Relaxed structures from a DFT study of Au on Si's site next to C on Si's site in Si (Fd-3m)

They can include metastable forms and reference structures, such as a clean host or a free molecule. Learned potentials proposed many of the starting structures, and made any amorphous part.

A periodic cell (AuCSi214, charge -1, net moment 2 μB), relaxed in HSE06:
216
Lattice="16.3327 0 0 0 0 16.3327 0 -16.3327 0" pbc="T T T"
Si 0.61 -15.683 0.649
Si 0.68 -4.664 0.577
Si 3.304 -2.04 0.578
Si 14.323 -1.97 0.649
Si 6.117 -15.656 0.675
Si 11.563 -15.643 0.689
Si 3.39 -12.946 0.67
Si 8.839 -12.927 0.678
Si 14.283 -12.924 0.689
Si 0.68 -10.207 0.676
Si 6.117 -10.206 0.673
Si 11.566 -10.199 0.678
Si 3.396 -7.471 0.669
Si 8.846 -7.477 0.673
Si 14.296 -7.477 0.675
Si 6.111 -4.756 0.669
Si 11.585 -4.751 0.67
Si 8.847 -2.04 0.676
Si 4.756 -14.295 2.037
Si 10.198 -14.287 2.045
Si 15.643 -14.301 2.031
Si 2.037 -11.577 2.034
Si 7.478 -11.565 2.04
Si 12.926 -11.558 2.045
Si 4.754 -8.84 2.032
Si 10.205 -8.838 2.04
Si 15.654 -8.84 2.036
Si 2.027 -6.061 1.975
Si 7.48 -6.115 2.032
Si 12.935 -6.116 2.037
Si 4.701 -3.387 1.975
Si 10.217 -3.397 2.034
Si 15.641 -3.373 2.004
Si 2.013 -0.669 2.004
Si 7.48 -0.681 2.036
Si 12.941 -0.67 2.031
Si 3.39 -15.662 3.386
Si 8.839 -15.654 3.405
Si 14.283 -15.643 3.408
Si 0.673 -12.937 3.395
Si 6.118 -12.932 3.4
Si 11.566 -12.926 3.406
Si 3.398 -10.209 3.393
Si 8.845 -10.205 3.4
Si 14.293 -10.199 3.405
Si 0.685 -7.451 3.366
Si 6.123 -7.484 3.394
Si 11.572 -7.478 3.4
Si 3.394 -4.754 3.38
Si 8.849 -4.758 3.393
Si 14.302 -4.751 3.386
Si 0.676 -2.036 3.383
Si 6.091 -2.045 3.366
Si 11.576 -2.033 3.395
Si 2.036 -8.835 4.742
Si 4.758 -6.118 4.747
Si 2.036 -3.396 4.75
Si 7.474 -3.397 4.742
Si 2.037 -14.298 4.755
Si 7.478 -14.292 4.767
Si 12.926 -14.287 4.774
Si 4.757 -11.57 4.762
Si 10.205 -11.566 4.766
Si 15.652 -11.568 4.764
Si 7.484 -8.844 4.76
Si 12.932 -8.838 4.767
Si 10.21 -6.117 4.762
Si 15.654 -6.116 4.753
Si 12.938 -3.397 4.755
Si 4.756 -0.682 4.753
Si 10.208 -0.68 4.764
Si 15.652 -0.679 4.757
Si 0.68 -15.656 6.125
Si 6.117 -15.659 6.126
Si 11.566 -15.654 6.133
Si 3.398 -12.939 6.122
Si 8.845 -12.932 6.127
Si 14.293 -12.927 6.133
Si 0.683 -10.206 6.126
Si 6.124 -10.211 6.121
Si 11.571 -10.205 6.127
Si 3.403 -7.487 6.112
Si 8.85 -7.484 6.121
Si 14.299 -7.477 6.126
Si 0.683 -4.76 6.119
Si 6.127 -4.763 6.112
Si 11.578 -4.758 6.122
Si 3.4 -2.043 6.119
Si 8.846 -2.043 6.126
Si 14.296 -2.04 6.125
Si 4.754 -14.3 7.492
Si 10.205 -14.292 7.494
Si 15.654 -14.296 7.492
Si 2.036 -11.589 7.497
Si 7.484 -11.571 7.488
Si 12.932 -11.565 7.494
Si 4.762 -8.851 7.481
Si 10.211 -8.844 7.488
Si 15.657 -8.84 7.491
Si 2.045 -6.128 7.476
Si 7.491 -6.122 7.481
Si 12.939 -6.115 7.492
Si 4.767 -3.405 7.476
Si 10.229 -3.397 7.497
Si 15.659 -3.4 7.488
Si 2.04 -0.686 7.488
Si 7.48 -0.685 7.491
Si 12.936 -0.681 7.492
Si 6.123 -12.938 8.848
Si 3.403 -10.22 8.845
Si 8.85 -10.211 8.848
Si 6.131 -7.491 8.841
Si 11.578 -7.484 8.848
Si 3.412 -4.772 8.833
Si 8.86 -4.763 8.845
Si 3.396 -15.663 8.861
Si 8.846 -15.659 8.854
Si 14.296 -15.656 8.854
Si 0.685 -12.966 8.881
Si 11.572 -12.932 8.854
Si 14.299 -10.206 8.854
Si 0.686 -7.477 8.855
Si 14.303 -4.756 8.861
Si 0.687 -2.047 8.858
Si 6.116 -2.047 8.855
Si 11.606 -2.045 8.881
Si 7.48 -14.3 10.217
Si 12.935 -14.295 10.215
Si 4.758 -11.585 10.214
Si 10.21 -11.57 10.215
Si 15.654 -11.579 10.215
Si 2.045 -8.856 10.204
Si 7.491 -8.851 10.21
Si 12.939 -8.84 10.217
Si 4.771 -6.132 10.2
Si 10.225 -6.118 10.214
Si 15.667 -6.105 10.226
Si 2.06 -3.42 10.201
Si 7.495 -3.405 10.204
Si 4.745 -0.695 10.226
Si 10.219 -0.682 10.215
Si 15.655 -0.683 10.22
Si 2.027 -14.356 10.271
Si 12.996 -3.387 10.271
Si 6.111 -15.663 11.576
Si 11.585 -15.662 11.581
Si 3.394 -12.952 11.578
Si 8.849 -12.939 11.574
Si 14.302 -12.946 11.581
Si 0.683 -10.213 11.572
Si 6.127 -10.22 11.569
Si 11.578 -10.209 11.574
Si 3.412 -7.499 11.56
Si 8.86 -7.487 11.569
Si 14.303 -7.471 11.576
Si 6.139 -4.772 11.56
Si 11.592 -4.754 11.578
Si 0.695 -4.738 11.594
Si 3.378 -2.055 11.594
Si 8.853 -2.043 11.572
Si 0.68 -15.754 11.667
Si 14.394 -2.04 11.667
Si 4.701 -14.356 12.945
Si 10.217 -14.298 12.935
Si 2.036 -11.582 12.936
Si 7.474 -11.589 12.935
Si 12.938 -11.577 12.935
Si 4.767 -8.856 12.927
Si 10.229 -8.835 12.935
Si 15.659 -8.844 12.932
Si 2.06 -6.13 12.912
Si 7.495 -6.128 12.927
Si 12.996 -6.061 12.945
Si 4.77 -3.42 12.912
Si 10.222 -3.396 12.936
Si 7.483 -0.686 12.932
Si 15.642 -14.328 12.959
Si 12.968 -0.669 12.959
Si 15.926 -3.245 13.087
Si 1.884 -0.953 13.087
C 0.871 -2.232 14.1
Si 3.304 -15.754 14.292
Si 8.847 -15.656 14.292
Si 6.091 -12.966 14.287
Si 0.676 -12.949 14.296
Si 11.576 -12.937 14.299
Si 3.4 -10.213 14.289
Si 8.846 -10.206 14.288
Si 14.296 -10.207 14.292
Si 0.687 -7.474 14.285
Si 6.116 -7.477 14.285
Si 11.606 -7.451 14.287
Si 8.853 -4.76 14.289
Si 3.377 -4.738 14.277
Si 14.394 -4.664 14.292
Si 6.114 -2.047 14.285
Si 11.589 -2.036 14.296
Si 14.323 -15.683 14.361
Si 1.884 -3.245 15.379
Au 15.899 -0.927 15.405
Si 4.756 -11.579 15.65
Si 2.04 -8.844 15.646
Si 7.48 -8.84 15.647
Si 4.745 -6.105 15.637
Si 10.219 -6.116 15.65
Si 15.655 -6.111 15.649
Si 7.483 -3.4 15.646
Si 4.751 -0.683 15.649
Si 2.013 -14.328 15.663
Si 7.48 -14.296 15.65
Si 12.941 -14.301 15.662
Si 10.208 -11.568 15.652
Si 15.652 -11.575 15.653
Si 12.936 -8.84 15.65
Si 12.968 -3.373 15.663
Si 10.215 -0.679 15.653

A periodic cell (AuCSi214, net moment 1 μB), relaxed in HSE06:
216
Lattice="16.3327 0 0 0 0 16.3327 0 -16.3327 0" pbc="T T T"
Si 0.679 -15.659 0.67
Si 6.111 -15.658 0.673
Si 11.566 -15.652 0.666
Si 3.393 -12.95 0.671
Si 8.842 -12.932 0.676
Si 14.29 -12.928 0.667
Si 0.677 -10.211 0.684
Si 6.12 -10.213 0.686
Si 11.568 -10.206 0.678
Si 3.399 -7.491 0.692
Si 8.846 -7.486 0.688
Si 14.297 -7.479 0.682
Si 0.681 -4.761 0.682
Si 6.125 -4.764 0.691
Si 11.579 -4.759 0.687
Si 3.396 -2.045 0.68
Si 8.846 -2.039 0.681
Si 14.298 -2.042 0.671
Si 4.753 -14.302 2.045
Si 10.203 -14.293 2.035
Si 15.651 -14.286 2.027
Si 2.038 -11.576 2.048
Si 7.483 -11.572 2.044
Si 12.932 -11.564 2.036
Si 10.21 -8.845 2.046
Si 2.04 -6.12 2.05
Si 4.757 -3.401 2.048
Si 10.212 -3.398 2.048
Si 15.655 -3.397 2.044
Si 2.035 -0.683 2.043
Si 7.461 -0.686 2.049
Si 12.929 -0.677 2.027
Si 4.761 -8.851 2.054
Si 15.66 -8.826 2.057
Si 7.486 -6.124 2.054
Si 12.942 -6.117 2.053
Si 3.39 -15.658 3.415
Si 8.831 -15.65 3.395
Si 14.281 -15.64 3.383
Si 0.674 -12.939 3.411
Si 6.113 -12.929 3.402
Si 11.561 -12.922 3.395
Si 3.393 -10.199 3.422
Si 8.842 -10.204 3.404
Si 14.29 -10.194 3.401
Si 6.118 -7.483 3.416
Si 11.57 -7.477 3.406
Si 0.677 -7.446 3.441
Si 3.395 -4.756 3.411
Si 8.845 -4.757 3.412
Si 14.301 -4.75 3.419
Si 0.673 -2.034 3.412
Si 6.086 -2.036 3.435
Si 11.58 -2.034 3.406
Si 2.026 -14.31 4.783
Si 7.468 -14.293 4.765
Si 12.924 -14.279 4.752
Si 4.753 -11.573 4.774
Si 10.203 -11.562 4.765
Si 15.651 -11.555 4.759
Si 2.039 -8.813 4.795
Si 7.483 -8.844 4.772
Si 12.935 -8.83 4.77
Si 4.756 -6.112 4.777
Si 10.213 -6.115 4.772
Si 15.667 -6.059 4.831
Si 2.038 -3.396 4.777
Si 7.475 -3.394 4.772
Si 12.947 -3.387 4.78
Si 4.699 -0.691 4.824
Si 10.201 -0.674 4.75
Si 15.632 -0.659 4.752
Si 0.659 -15.675 6.148
Si 6.104 -15.658 6.13
Si 11.55 -15.635 6.107
Si 3.39 -12.943 6.13
Si 8.831 -12.923 6.122
Si 14.281 -12.911 6.112
Si 0.679 -10.198 6.131
Si 6.111 -10.2 6.131
Si 11.566 -10.194 6.125
Si 8.845 -7.477 6.13
Si 14.299 -7.462 6.135
Si 6.114 -4.755 6.139
Si 11.582 -4.752 6.128
Si 8.85 -2.037 6.12
Si 14.306 -2.014 6.144
Si 3.395 -7.431 6.175
Si 0.671 -4.644 6.225
Si 3.295 -2.033 6.219
Si 4.699 -14.351 7.496
Si 10.201 -14.278 7.479
Si 15.632 -14.279 7.464
Si 2.035 -11.57 7.488
Si 7.461 -11.577 7.491
Si 12.929 -11.554 7.482
Si 4.753 -8.832 7.499
Si 10.218 -8.827 7.492
Si 15.659 -8.828 7.493
Si 7.482 -6.115 7.493
Si 12.985 -6.063 7.497
Si 4.748 -3.379 7.51
Si 10.213 -3.395 7.484
Si 7.493 -0.672 7.477
Si 12.911 -0.656 7.461
Si 2.03 -6.032 7.57
Si 15.783 -3.126 7.637
Si 1.762 -0.835 7.64
C 0.49 -1.867 8.672
Si 3.296 -15.746 8.838
Si 14.305 -15.671 8.819
Si 8.85 -15.648 8.842
Si 6.086 -12.963 8.841
Si 0.673 -12.94 8.839
Si 11.58 -12.934 8.839
Si 8.846 -10.209 8.844
Si 14.298 -10.199 8.847
Si 11.602 -7.453 8.843
Si 8.856 -4.761 8.846
Si 14.373 -4.66 8.844
Si 6.145 -2.036 8.841
Si 11.576 -2.033 8.838
Si 3.396 -10.208 8.85
Si 0.681 -7.463 8.867
Si 6.126 -7.48 8.854
Si 3.45 -4.694 8.966
Au 1.812 -3.132 9.937
Si 15.783 -0.831 9.931
Si 2.038 -14.304 10.201
Si 7.475 -14.299 10.199
Si 12.947 -14.308 10.193
Si 4.757 -11.576 10.207
Si 10.212 -11.576 10.203
Si 15.655 -11.572 10.202
Si 2.043 -8.842 10.213
Si 7.488 -8.849 10.215
Si 12.937 -8.839 10.206
Si 10.216 -6.124 10.208
Si 15.659 -6.089 10.214
Si 7.496 -3.404 10.209
Si 12.932 -3.399 10.204
Si 4.749 -0.704 10.184
Si 10.213 -0.679 10.2
Si 4.781 -6.124 10.256
Si 0.671 -15.752 11.449
Si 3.45 -2.159 11.498
Si 14.373 -2.039 11.465
Si 6.114 -15.666 11.56
Si 11.582 -15.656 11.557
Si 3.395 -12.939 11.562
Si 8.845 -12.94 11.562
Si 14.301 -12.947 11.555
Si 0.681 -10.21 11.567
Si 6.125 -10.219 11.569
Si 11.579 -10.215 11.564
Si 3.408 -7.499 11.587
Si 8.865 -7.497 11.57
Si 14.295 -7.473 11.568
Si 6.174 -4.785 11.59
Si 11.574 -4.761 11.566
Si 0.725 -4.747 11.55
Si 8.856 -2.041 11.566
Si 2.031 -0.764 12.837
Si 15.667 -14.358 12.864
Si 4.756 -14.304 12.917
Si 10.213 -14.3 12.921
Si 2.04 -11.577 12.925
Si 7.486 -11.581 12.929
Si 12.942 -11.581 12.922
Si 4.77 -8.862 12.941
Si 10.219 -8.86 12.933
Si 15.656 -8.841 12.924
Si 2.049 -6.118 12.923
Si 7.519 -6.144 12.95
Si 12.929 -6.125 12.93
Si 4.781 -3.45 12.929
Si 10.216 -3.403 12.929
Si 15.66 -3.409 12.893
Si 7.482 -0.688 12.92
Si 12.986 -0.692 12.868
Si 3.395 -15.703 14.236
Si 8.845 -15.657 14.282
Si 14.299 -15.663 14.267
Si 0.677 -12.969 14.251
Si 6.118 -12.943 14.288
Si 11.57 -12.933 14.283
Si 3.399 -10.22 14.297
Si 8.847 -10.216 14.291
Si 14.297 -10.21 14.284
Si 0.684 -7.483 14.288
Si 6.131 -7.494 14.299
Si 11.574 -7.49 14.295
Si 3.408 -4.782 14.303
Si 8.865 -4.765 14.303
Si 14.296 -4.763 14.278
Si 0.682 -2.062 14.268
Si 6.126 -2.049 14.285
Si 11.602 -2.038 14.258
Si 2.039 -14.323 15.618
Si 7.483 -14.3 15.649
Si 12.936 -14.298 15.635
Si 10.21 -11.574 15.65
Si 15.66 -11.584 15.632
Si 15.656 -6.119 15.646
Si 2.043 -3.408 15.647
Si 12.937 -3.401 15.644
Si 4.753 -0.694 15.637
Si 10.218 -0.687 15.632
Si 15.659 -0.688 15.633
Si 4.761 -11.581 15.656
Si 7.489 -8.855 15.66
Si 2.042 -8.85 15.655
Si 12.939 -8.849 15.654
Si 4.77 -6.135 15.667
Si 10.219 -6.128 15.665
Si 7.488 -3.41 15.654

A periodic cell (AuCSi214, charge +1), relaxed in HSE06:
216
Lattice="16.3327 0 0 0 0 16.3327 0 -16.3327 0" pbc="T T T"
Si 0.68 -15.655 0.688
Si 6.107 -15.658 0.676
Si 11.561 -15.651 0.699
Si 3.398 -12.939 0.678
Si 8.841 -12.93 0.686
Si 14.291 -12.921 0.699
Si 0.684 -10.206 0.681
Si 6.124 -10.211 0.676
Si 11.57 -10.201 0.686
Si 3.406 -7.491 0.663
Si 8.851 -7.484 0.676
Si 14.298 -7.467 0.676
Si 0.684 -4.76 0.675
Si 6.131 -4.765 0.663
Si 11.58 -4.757 0.678
Si 3.401 -2.043 0.675
Si 8.846 -2.044 0.681
Si 14.295 -2.04 0.688
Si 4.753 -14.3 2.048
Si 7.482 -11.571 2.045
Si 4.763 -8.853 2.034
Si 10.211 -8.842 2.045
Si 15.657 -8.84 2.047
Si 2.047 -6.133 2.027
Si 7.493 -6.123 2.034
Si 12.941 -6.112 2.048
Si 4.774 -3.407 2.027
Si 15.66 -3.402 2.044
Si 2.042 -0.687 2.044
Si 7.481 -0.684 2.047
Si 10.201 -14.29 2.057
Si 15.653 -14.294 2.05
Si 2.035 -11.591 2.051
Si 12.93 -11.561 2.057
Si 10.231 -3.394 2.051
Si 12.934 -0.68 2.05
Si 3.397 -15.666 3.416
Si 8.851 -15.658 3.42
Si 14.299 -15.659 3.409
Si 0.686 -12.968 3.438
Si 6.124 -12.939 3.403
Si 11.57 -12.93 3.415
Si 3.406 -10.224 3.396
Si 8.851 -10.211 3.403
Si 14.298 -10.211 3.42
Si 0.69 -7.479 3.408
Si 6.135 -7.495 3.392
Si 11.58 -7.484 3.403
Si 3.42 -4.78 3.378
Si 8.864 -4.765 3.396
Si 14.306 -4.757 3.416
Si 0.691 -2.051 3.409
Si 6.119 -2.05 3.409
Si 11.608 -2.046 3.438
Si 2.068 -3.428 4.742
Si 2.033 -14.353 4.822
Si 7.479 -14.3 4.775
Si 12.94 -14.3 4.773
Si 4.761 -11.586 4.767
Si 10.21 -11.57 4.774
Si 15.66 -11.592 4.785
Si 2.047 -8.861 4.754
Si 7.493 -8.853 4.764
Si 12.941 -8.839 4.775
Si 4.777 -6.137 4.751
Si 10.226 -6.121 4.767
Si 15.669 -6.107 4.78
Si 7.501 -3.407 4.754
Si 12.993 -3.392 4.822
Si 4.748 -0.695 4.779
Si 10.232 -0.687 4.785
Si 15.659 -0.686 4.769
Si 6.111 -15.666 6.13
Si 3.397 -12.952 6.131
Si 8.85 -12.939 6.13
Si 0.684 -10.212 6.127
Si 6.131 -10.224 6.122
Si 11.58 -10.209 6.13
Si 3.42 -7.509 6.107
Si 8.864 -7.491 6.122
Si 14.306 -7.471 6.13
Si 0.717 -4.75 6.137
Si 6.15 -4.78 6.107
Si 11.593 -4.756 6.131
Si 3.391 -2.076 6.137
Si 8.852 -2.043 6.127
Si 0.696 -15.769 6.21
Si 11.603 -15.652 6.156
Si 14.293 -12.963 6.156
Si 14.409 -2.055 6.21
Si 4.706 -14.353 7.495
Si 10.216 -14.301 7.497
Si 15.682 -14.348 7.532
Si 2.044 -11.575 7.483
Si 7.476 -11.591 7.493
Si 12.941 -11.576 7.497
Si 4.774 -8.861 7.48
Si 10.231 -8.836 7.493
Si 15.66 -8.843 7.485
Si 2.068 -6.145 7.459
Si 7.501 -6.133 7.48
Si 12.993 -6.065 7.495
Si 4.785 -3.428 7.459
Si 10.215 -3.404 7.483
Si 7.483 -0.687 7.485
Si 12.988 -0.709 7.532
Si 15.935 -3.267 7.62
Si 1.907 -0.962 7.62
C 0.853 -2.213 8.674
Si 3.317 -15.769 8.831
Si 8.84 -15.655 8.847
Si 6.09 -12.968 8.842
Si 11.567 -12.927 8.849
Si 3.401 -10.212 8.844
Si 8.846 -10.206 8.843
Si 14.295 -10.199 8.847
Si 0.691 -7.478 8.836
Si 6.119 -7.479 8.838
Si 11.608 -7.45 8.842
Si 3.39 -4.75 8.811
Si 8.852 -4.76 8.844
Si 14.409 -4.677 8.832
Si 6.118 -2.051 8.836
Si 0.676 -12.927 8.852
Si 11.567 -2.035 8.852
Si 14.285 -15.645 8.954
Si 1.907 -3.267 9.925
Au 15.918 -0.946 9.942
Si 1.995 -14.348 10.178
Si 7.477 -14.294 10.207
Si 4.742 -11.592 10.2
Si 10.204 -11.564 10.218
Si 15.649 -11.562 10.211
Si 2.042 -8.843 10.2
Si 7.481 -8.84 10.203
Si 12.934 -8.837 10.207
Si 4.748 -6.107 10.191
Si 10.232 -6.102 10.2
Si 15.659 -6.118 10.201
Si 7.483 -3.402 10.2
Si 12.988 -3.355 10.178
Si 4.758 -0.686 10.201
Si 10.202 -0.676 10.211
Si 12.915 -14.275 10.264
Si 0.696 -4.677 11.451
Si 3.317 -2.055 11.451
Si 6.118 -15.659 11.561
Si 0.573 -15.645 11.575
Si 11.527 -15.631 11.589
Si 3.371 -12.963 11.567
Si 8.829 -12.921 11.569
Si 14.271 -12.887 11.589
Si 0.68 -10.2 11.565
Si 6.107 -10.211 11.562
Si 11.561 -10.189 11.569
Si 3.397 -7.471 11.554
Si 8.851 -7.467 11.562
Si 14.299 -7.478 11.561
Si 6.111 -4.757 11.554
Si 11.603 -4.731 11.568
Si 8.84 -2.04 11.565
Si 14.285 -1.933 11.575
Si 4.755 -14.3 12.92
Si 10.178 -14.271 12.949
Si 15.597 -14.275 12.945
Si 2.03 -11.576 12.919
Si 7.471 -11.561 12.93
Si 12.911 -11.538 12.949
Si 4.753 -8.839 12.919
Si 10.201 -8.83 12.93
Si 15.653 -8.837 12.926
Si 2.032 -6.065 12.867
Si 7.479 -6.112 12.919
Si 12.94 -6.115 12.92
Si 4.706 -3.392 12.867
Si 10.216 -3.39 12.919
Si 15.682 -3.355 12.872
Si 1.996 -0.709 12.872
Si 7.477 -0.68 12.926
Si 12.915 -0.624 12.945
Si 3.371 -15.652 14.257
Si 8.829 -15.651 14.299
Si 14.271 -15.631 14.333
Si 0.678 -12.926 14.293
Si 6.112 -12.93 14.29
Si 11.558 -12.918 14.302
Si 3.398 -10.209 14.28
Si 8.841 -10.201 14.29
Si 14.291 -10.188 14.299
Si 6.124 -7.484 14.28
Si 11.57 -7.472 14.29
Si 0.686 -7.45 14.252
Si 3.397 -4.756 14.268
Si 8.85 -4.757 14.28
Si 14.293 -4.731 14.257
Si 0.676 -2.035 14.293
Si 6.09 -2.046 14.252
Si 11.567 -2.038 14.293
Si 2.03 -14.301 15.644
Si 2.035 -8.836 15.629
Si 7.482 -8.842 15.649
Si 4.761 -6.121 15.634
Si 15.66 -6.102 15.628
Si 2.044 -3.404 15.645
Si 7.476 -3.394 15.629
Si 12.941 -3.39 15.644
Si 4.742 -0.687 15.628
Si 7.471 -14.29 15.659
Si 12.911 -14.271 15.682
Si 4.753 -11.57 15.65
Si 10.199 -11.559 15.661
Si 15.642 -11.564 15.656
Si 12.93 -8.83 15.659
Si 10.21 -6.113 15.65
Si 10.204 -0.669 15.656
Si 15.649 -0.676 15.658

A periodic cell (AuCSi214, charge +1), relaxed in HSE06:
216
Lattice="16.3327 0 0 0 0 16.3327 0 -16.3327 0" pbc="T T T"
Si 0.679 -15.655 0.675
Si 6.115 -15.658 0.678
Si 11.564 -15.65 0.663
Si 3.397 -12.948 0.676
Si 8.843 -12.931 0.676
Si 14.289 -12.924 0.663
Si 0.678 -10.209 0.681
Si 6.124 -10.214 0.686
Si 11.571 -10.204 0.676
Si 3.404 -7.494 0.699
Si 8.853 -7.485 0.686
Si 14.297 -7.475 0.678
Si 0.682 -4.76 0.688
Si 6.134 -4.764 0.699
Si 11.588 -4.757 0.676
Si 3.4 -2.043 0.688
Si 8.848 -2.038 0.681
Si 14.294 -2.039 0.675
Si 4.754 -14.302 2.048
Si 10.202 -14.292 2.034
Si 15.648 -14.282 2.026
Si 2.038 -11.574 2.047
Si 7.484 -11.573 2.045
Si 12.932 -11.562 2.034
Si 10.212 -8.844 2.045
Si 12.942 -6.114 2.048
Si 10.214 -3.398 2.047
Si 15.653 -3.395 2.044
Si 2.035 -0.68 2.044
Si 12.921 -0.675 2.027
Si 4.765 -8.854 2.057
Si 15.66 -8.824 2.051
Si 2.042 -6.121 2.05
Si 7.494 -6.125 2.057
Si 4.761 -3.402 2.05
Si 7.464 -0.688 2.051
Si 3.389 -15.658 3.416
Si 8.831 -15.65 3.396
Si 14.275 -15.635 3.378
Si 0.672 -12.936 3.408
Si 6.115 -12.931 3.403
Si 11.56 -12.92 3.392
Si 3.397 -10.204 3.42
Si 8.843 -10.204 3.403
Si 14.289 -10.191 3.396
Si 6.125 -7.485 3.415
Si 11.57 -7.475 3.403
Si 0.676 -7.447 3.438
Si 3.396 -4.756 3.409
Si 8.844 -4.757 3.42
Si 14.297 -4.749 3.416
Si 0.671 -2.031 3.409
Si 6.087 -2.037 3.438
Si 11.576 -2.033 3.408
Si 15.627 -0.654 4.742
Si 2.026 -14.307 4.78
Si 7.469 -14.294 4.767
Si 12.918 -14.278 4.75
Si 4.754 -11.576 4.775
Si 10.202 -11.562 4.764
Si 15.648 -11.554 4.754
Si 2.035 -8.823 4.785
Si 7.485 -8.845 4.774
Si 12.934 -8.829 4.766
Si 4.755 -6.115 4.773
Si 10.215 -6.114 4.775
Si 15.662 -6.062 4.822
Si 2.036 -3.396 4.769
Si 7.463 -3.395 4.785
Si 12.947 -3.387 4.779
Si 4.701 -0.69 4.822
Si 10.194 -0.675 4.754
Si 0.645 -15.665 6.137
Si 6.102 -15.659 6.131
Si 11.545 -15.635 6.107
Si 3.389 -12.944 6.13
Si 8.831 -12.924 6.122
Si 14.275 -12.906 6.107
Si 0.679 -10.203 6.127
Si 6.115 -10.206 6.13
Si 11.564 -10.191 6.122
Si 8.845 -7.475 6.13
Si 14.298 -7.463 6.131
Si 11.584 -4.749 6.13
Si 8.843 -2.039 6.127
Si 14.304 -2.006 6.137
Si 3.402 -7.452 6.156
Si 6.091 -4.763 6.156
Si 0.666 -4.646 6.21
Si 3.286 -2.027 6.21
Si 4.701 -14.35 7.495
Si 10.194 -14.282 7.48
Si 15.627 -14.27 7.459
Si 2.035 -11.572 7.485
Si 7.464 -11.579 7.493
Si 12.921 -11.554 7.48
Si 4.754 -8.839 7.497
Si 10.219 -8.824 7.493
Si 15.651 -8.84 7.483
Si 2.013 -6.067 7.532
Si 7.479 -6.114 7.497
Si 12.989 -6.062 7.495
Si 4.706 -3.373 7.532
Si 10.212 -3.395 7.485
Si 7.479 -0.678 7.483
Si 12.909 -0.654 7.459
Si 15.787 -3.12 7.62
Si 1.76 -0.815 7.62
C 0.508 -1.869 8.674
Si 3.286 -15.738 8.832
Si 8.843 -15.655 8.844
Si 14.304 -15.665 8.811
Si 6.087 -12.965 8.842
Si 0.671 -12.937 8.836
Si 11.576 -12.936 8.838
Si 3.4 -10.215 8.847
Si 8.848 -10.209 8.843
Si 14.294 -10.203 8.844
Si 6.128 -7.488 8.849
Si 11.605 -7.447 8.842
Si 8.855 -4.76 8.847
Si 14.378 -4.646 8.831
Si 11.577 -2.031 8.836
Si 0.687 -7.488 8.852
Si 6.128 -2.047 8.852
Si 3.41 -4.77 8.955
Au 1.776 -3.136 9.941
Si 15.787 -0.815 9.925
Si 2.036 -14.297 10.201
Si 7.463 -14.313 10.2
Si 12.947 -14.307 10.191
Si 4.761 -11.578 10.207
Si 10.214 -11.574 10.203
Si 15.653 -11.572 10.2
Si 2.046 -8.853 10.211
Si 7.491 -8.851 10.218
Si 12.953 -8.823 10.2
Si 10.218 -6.121 10.207
Si 15.699 -6.067 10.178
Si 7.493 -3.407 10.211
Si 12.937 -3.396 10.201
Si 4.706 -0.727 10.178
Si 10.212 -0.68 10.2
Si 4.78 -6.14 10.264
Si 0.666 -15.738 11.451
Si 14.378 -2.027 11.451
Si 6.091 -15.684 11.567
Si 11.584 -15.658 11.554
Si 3.396 -12.937 11.561
Si 8.844 -12.948 11.562
Si 14.297 -12.944 11.554
Si 0.682 -10.215 11.565
Si 6.134 -10.226 11.569
Si 11.587 -10.204 11.562
Si 3.424 -7.528 11.589
Si 8.866 -7.494 11.569
Si 14.324 -7.452 11.567
Si 0.789 -4.77 11.575
Si 6.168 -4.784 11.589
Si 11.577 -4.756 11.561
Si 3.41 -2.15 11.575
Si 8.855 -2.043 11.565
Si 4.755 -14.301 12.92
Si 10.215 -14.302 12.919
Si 15.662 -14.35 12.867
Si 2.042 -11.578 12.926
Si 7.494 -11.584 12.93
Si 12.942 -11.576 12.919
Si 4.784 -8.877 12.949
Si 10.224 -8.854 12.93
Si 15.665 -8.839 12.919
Si 2.098 -6.14 12.945
Si 7.517 -6.144 12.949
Si 12.94 -6.115 12.92
Si 4.78 -3.459 12.945
Si 10.218 -3.402 12.926
Si 15.699 -3.373 12.872
Si 2.013 -0.727 12.871
Si 7.479 -0.693 12.919
Si 12.989 -0.69 12.867
Si 3.402 -15.684 14.256
Si 8.845 -15.658 14.28
Si 14.298 -15.659 14.268
Si 0.677 -12.965 14.252
Si 6.125 -12.943 14.29
Si 11.57 -12.931 14.28
Si 3.404 -10.226 14.299
Si 8.853 -10.214 14.29
Si 14.297 -10.205 14.28
Si 0.684 -7.488 14.293
Si 6.137 -7.497 14.302
Si 11.583 -7.485 14.29
Si 3.424 -4.784 14.333
Si 8.866 -4.764 14.299
Si 14.324 -4.763 14.257
Si 0.687 -2.047 14.293
Si 6.128 -2.045 14.293
Si 11.605 -2.037 14.252
Si 2.035 -14.313 15.628
Si 12.934 -14.294 15.634
Si 10.212 -11.573 15.649
Si 15.66 -11.579 15.629
Si 15.665 -6.114 15.644
Si 12.953 -3.395 15.628
Si 4.754 -0.693 15.644
Si 10.219 -0.688 15.629
Si 15.651 -0.678 15.645
Si 7.485 -14.302 15.65
Si 4.765 -11.585 15.659
Si 2.053 -8.851 15.656
Si 7.496 -8.856 15.661
Si 12.942 -8.845 15.65
Si 4.784 -6.144 15.682
Si 10.224 -6.125 15.659
Si 2.046 -3.407 15.658
Si 7.491 -3.413 15.656
